Relaxed structures: Fm-3m Al(100) on I-4 ZnAl2Se4(100)

8 cells of Al(100) on 1 of ZnAl2Se4(100), with [011] along [010]; the film is strained by −1.5% and −3.5% in the plane and +2.9% along its normal. The learned potential PET-MAD placed the film on the substrate, for up to three pairs of terminations. DFT then relaxed up to 6 Å on each side of the interface, with the rest of the substrate held and the rest of the film rigid, and the same atoms of each slab alone.

The interface (62 Al, 28 Se and 7 Zn atoms), relaxed in r2SCAN+rVV10:
97
Lattice="5.5429 0 0 0 10.8518 0 0 0 44.8" pbc="T T F"
Se 1.463 1.282 6.665
Se 4.113 4.137 6.776
Al 2.74 2.65 8.008
Zn 0.349 0.457 8.497
Al 5.171 4.981 8.597
Se 4.135 6.881 9.553
Se 1.454 9.416 9.607
Se 4.095 1.47 9.703
Se 1.417 3.954 9.671
Al 0.011 8.152 11.035
Al 2.786 10.835 11.022
Zn 2.758 5.45 11.054
Se 1.373 1.414 12.352
Se 4.231 3.991 12.404
Se 4.083 9.417 12.439
Se 1.403 6.86 12.495
Zn 0 0 13.807
Al 2.771 2.713 13.807
Al 0 5.426 13.807
Se 4.14 6.86 15.119
Se 1.312 3.991 15.21
Se 1.46 9.417 15.175
Se 4.175 1.435 15.267
Al 2.771 0 16.578
Zn 2.771 5.426 16.578
Al 0 8.139 16.578
Se 1.368 1.435 17.89
Se 4.231 3.991 17.947
Se 1.403 6.86 18.038
Se 4.083 9.417 17.982
Zn 0 0 19.35
Al 2.771 2.713 19.35
Al 0 5.426 19.35
Se 4.131 6.909 20.62
Se 1.455 9.369 20.676
Se 4.171 1.411 20.815
Se 1.309 3.997 20.757
Zn 2.679 5.557 22.084
Al 5.522 8.154 22.126
Al 2.815 10.743 22.09
Se 4.277 4.115 23.241
Se 1.335 1.168 23.456
Se 4.12 9.401 23.594
Se 1.318 6.914 23.653
Al 2.827 2.689 24.459
Al 5.247 5.551 24.961
Zn 0.386 10.415 25.208
Se 1.609 4.232 25.809
Se 4.442 1.748 25.94
Al 0.288 8.795 27.276
Al 4.362 6.16 27.434
Al 3.12 8.646 27.691
Al 4.054 0.346 27.922
Al 1.361 0.41 27.939
Al 4.103 3.332 27.95
Al 1.563 6.35 27.859
Al 1.331 3.233 28
Al 2.727 4.727 29.838
Al 5.483 4.743 29.797
Al 5.413 7.407 29.799
Al 2.724 1.912 29.889
Al 5.458 1.902 29.886
Al 5.479 10.024 29.893
Al 2.666 7.4 30.047
Al 2.697 10.058 30.014
Al 1.304 3.303 31.91
Al 4.086 3.329 31.92
Al 1.288 0.589 31.998
Al 4.071 0.582 31.975
Al 1.264 6.005 31.971
Al 4.07 6.024 31.954
Al 1.285 8.716 31.994
Al 4.097 8.725 32.023
Al 2.686 1.947 34.039
Al 5.457 1.947 34.039
Al 2.686 4.66 34.039
Al 5.457 4.66 34.039
Al 2.686 7.373 34.039
Al 5.457 7.373 34.039
Al 2.686 10.086 34.039
Al 5.457 10.086 34.039
Al 1.299 0.589 36.099
Al 4.07 0.589 36.099
Al 1.299 3.302 36.099
Al 4.07 3.302 36.099
Al 1.299 6.015 36.099
Al 4.07 6.015 36.099
Al 1.299 8.727 36.099
Al 4.07 8.727 36.099
Al 2.685 1.944 38.165
Al 5.457 1.944 38.165
Al 2.685 4.657 38.165
Al 5.457 4.657 38.165
Al 2.685 7.37 38.165
Al 5.457 7.37 38.165
Al 2.685 10.083 38.165
Al 5.457 10.083 38.165

The slab of I-4 ZnAl2Se4(100) alone (14 Al, 28 Se and 7 Zn atoms), relaxed in r2SCAN+rVV10:
49
Lattice="5.5429 0 0 0 10.8518 0 0 0 33.6" pbc="T T F"
Se 1.463 1.282 6.892
Se 4.113 4.137 7.004
Al 2.74 2.65 8.235
Zn 0.349 0.457 8.724
Al 5.171 4.981 8.825
Se 4.135 6.881 9.781
Se 1.454 9.416 9.835
Se 4.095 1.47 9.931
Se 1.417 3.954 9.898
Al 2.786 10.835 11.249
Zn 2.758 5.45 11.282
Al 0.011 8.152 11.263
Se 1.373 1.414 12.579
Se 4.231 3.991 12.631
Se 1.403 6.86 12.723
Se 4.083 9.417 12.667
Zn 0 0 14.035
Al 2.771 2.713 14.035
Al 0 5.426 14.035
Se 4.14 6.86 15.347
Se 1.312 3.991 15.438
Se 1.46 9.417 15.403
Se 4.175 1.435 15.494
Al 2.771 0 16.806
Zn 2.771 5.426 16.806
Al 0 8.139 16.806
Se 1.368 1.435 18.118
Se 4.231 3.991 18.174
Se 4.083 9.417 18.209
Se 1.403 6.86 18.266
Zn 0 0 19.578
Al 2.771 2.713 19.578
Al 0 5.426 19.578
Se 4.139 6.878 20.869
Se 1.45 9.413 20.935
Se 4.171 1.416 21.034
Se 1.319 4.009 20.984
Zn 2.79 5.474 22.324
Al 5.526 8.154 22.34
Al 2.753 10.831 22.349
Se 1.446 1.466 23.671
Se 4.12 3.965 23.705
Se 1.402 6.888 23.827
Se 4.082 9.415 23.77
Al 0.369 4.98 24.775
Zn 5.185 0.458 24.873
Al 2.8 2.65 25.362
Se 1.425 4.132 26.595
Se 4.079 1.288 26.708

The strained slab of Fm-3m Al(100) alone (48 Al atoms), relaxed in r2SCAN+rVV10:
48
Lattice="5.5429 0 0 0 10.8518 0 0 0 24" pbc="T T F"
Al 1.26 0.588 6.857
Al 4.032 0.588 6.857
Al 1.26 3.301 6.857
Al 4.032 3.301 6.857
Al 1.26 6.013 6.857
Al 4.032 6.013 6.857
Al 1.26 8.727 6.857
Al 4.032 8.727 6.857
Al 2.646 1.944 8.9
Al 5.418 1.944 8.9
Al 2.646 4.657 8.9
Al 5.418 4.657 8.9
Al 2.646 7.37 8.9
Al 5.418 7.37 8.9
Al 2.646 10.083 8.9
Al 5.418 10.083 8.9
Al 1.261 0.588 10.964
Al 4.032 0.588 10.964
Al 1.261 3.301 10.964
Al 4.032 3.301 10.964
Al 1.261 6.014 10.964
Al 4.032 6.014 10.964
Al 1.261 8.727 10.964
Al 4.032 8.727 10.964
Al 2.647 1.945 13.024
Al 5.418 1.945 13.024
Al 2.647 4.658 13.024
Al 5.418 4.658 13.024
Al 2.647 7.371 13.024
Al 5.418 7.371 13.024
Al 2.647 10.084 13.024
Al 5.418 10.084 13.024
Al 1.26 0.586 15.083
Al 4.031 0.586 15.083
Al 1.26 3.299 15.083
Al 4.031 3.299 15.083
Al 1.26 6.012 15.083
Al 4.031 6.012 15.083
Al 1.26 8.725 15.083
Al 4.031 8.725 15.083
Al 2.646 1.942 17.15
Al 5.418 1.942 17.15
Al 2.646 4.655 17.15
Al 5.418 4.655 17.15
Al 2.646 7.368 17.15
Al 5.418 7.368 17.15
Al 2.646 10.081 17.15
Al 5.418 10.081 17.15
